Relaxed point defects in ErNi2Al3 (P6/mmm)

Each is one defect in a periodic cell, named by the atoms that it adds and removes. Nearby atoms may have rearranged, and its site needn't be the most stable one. Unless it was free, the lattice is the bulk crystal's, which may come from another functional.

One interstitial Be atom (Al36BeEr12Ni24), relaxed in r2SCAN with the lattice free:
73
Lattice="4.4515 7.7101 0 4.4515 -7.7101 0 0 0 -16.2469" pbc="T T T"
Er 0.018 -0.029 -16.24
Er 4.47 -2.599 -14.707
Er 4.47 2.541 -14.256
Al 3.147 -5.44 -14.242
Al 1.348 -2.324 -14.242
Al 2.67 -0.033 -14.242
Al 6.269 -0.033 -14.242
Al 1.341 2.27 -14.242
Al 3.14 5.386 -14.242
Ni 4.47 -4.862 -12.202
Al 2.264 -3.872 -12.202
Be 4.47 -2.599 -12.202
Ni 2.509 -1.467 -12.202
Ni 6.43 -1.467 -12.202
Al 4.47 -0.052 -12.202
Er 0.018 -0.029 -12.202
Ni 2.43 1.364 -12.202
Ni 6.509 1.364 -12.202
Al 2.224 3.838 -12.202
Ni 4.47 4.896 -12.202
Al 3.147 -5.44 -10.161
Al 1.348 -2.324 -10.161
Al 2.67 -0.033 -10.161
Al 6.269 -0.033 -10.161
Al 1.341 2.27 -10.161
Al 3.14 5.386 -10.161
Er 4.47 2.541 -10.147
Er 4.47 -2.599 -9.696
Er 0.018 -0.029 -8.163
Ni 4.47 -4.964 -8.115
Ni 2.421 -1.416 -8.115
Ni 6.518 -1.416 -8.115
Al 4.47 0.022 -8.094
Ni 2.42 1.358 -8.126
Ni 6.52 1.358 -8.126
Al 2.288 3.801 -8.094
Al 6.651 3.801 -8.094
Ni 4.47 4.909 -8.126
Er 4.47 -2.599 -6.059
Al 2.662 -0.026 -6.095
Al 6.277 -0.026 -6.095
Al 1.342 2.259 -6.095
Al 7.597 2.259 -6.095
Er 4.47 2.541 -6.076
Al 3.15 5.391 -6.095
Al 5.789 5.391 -6.095
Ni 4.47 -4.952 -4.078
Ni 2.431 -1.422 -4.078
Ni 6.508 -1.422 -4.078
Er 0.018 -0.029 -4.078
Al 4.47 -0.024 -4.078
Ni 2.429 1.363 -4.078
Ni 6.511 1.363 -4.078
Al 2.249 3.824 -4.078
Al 6.691 3.824 -4.078
Ni 4.47 4.898 -4.078
Er 4.47 -2.599 -2.098
Al 2.662 -0.026 -2.061
Al 6.277 -0.026 -2.061
Al 1.342 2.259 -2.061
Al 7.597 2.259 -2.061
Er 4.47 2.541 -2.08
Al 3.15 5.391 -2.061
Al 5.789 5.391 -2.061
Al 4.47 0.022 -0.063
Al 2.288 3.801 -0.063
Al 6.651 3.801 -0.063
Ni 4.47 -4.964 -0.042
Ni 2.421 -1.416 -0.042
Ni 6.518 -1.416 -0.042
Ni 2.42 1.358 -0.03
Ni 6.52 1.358 -0.03
Ni 4.47 4.909 -0.03
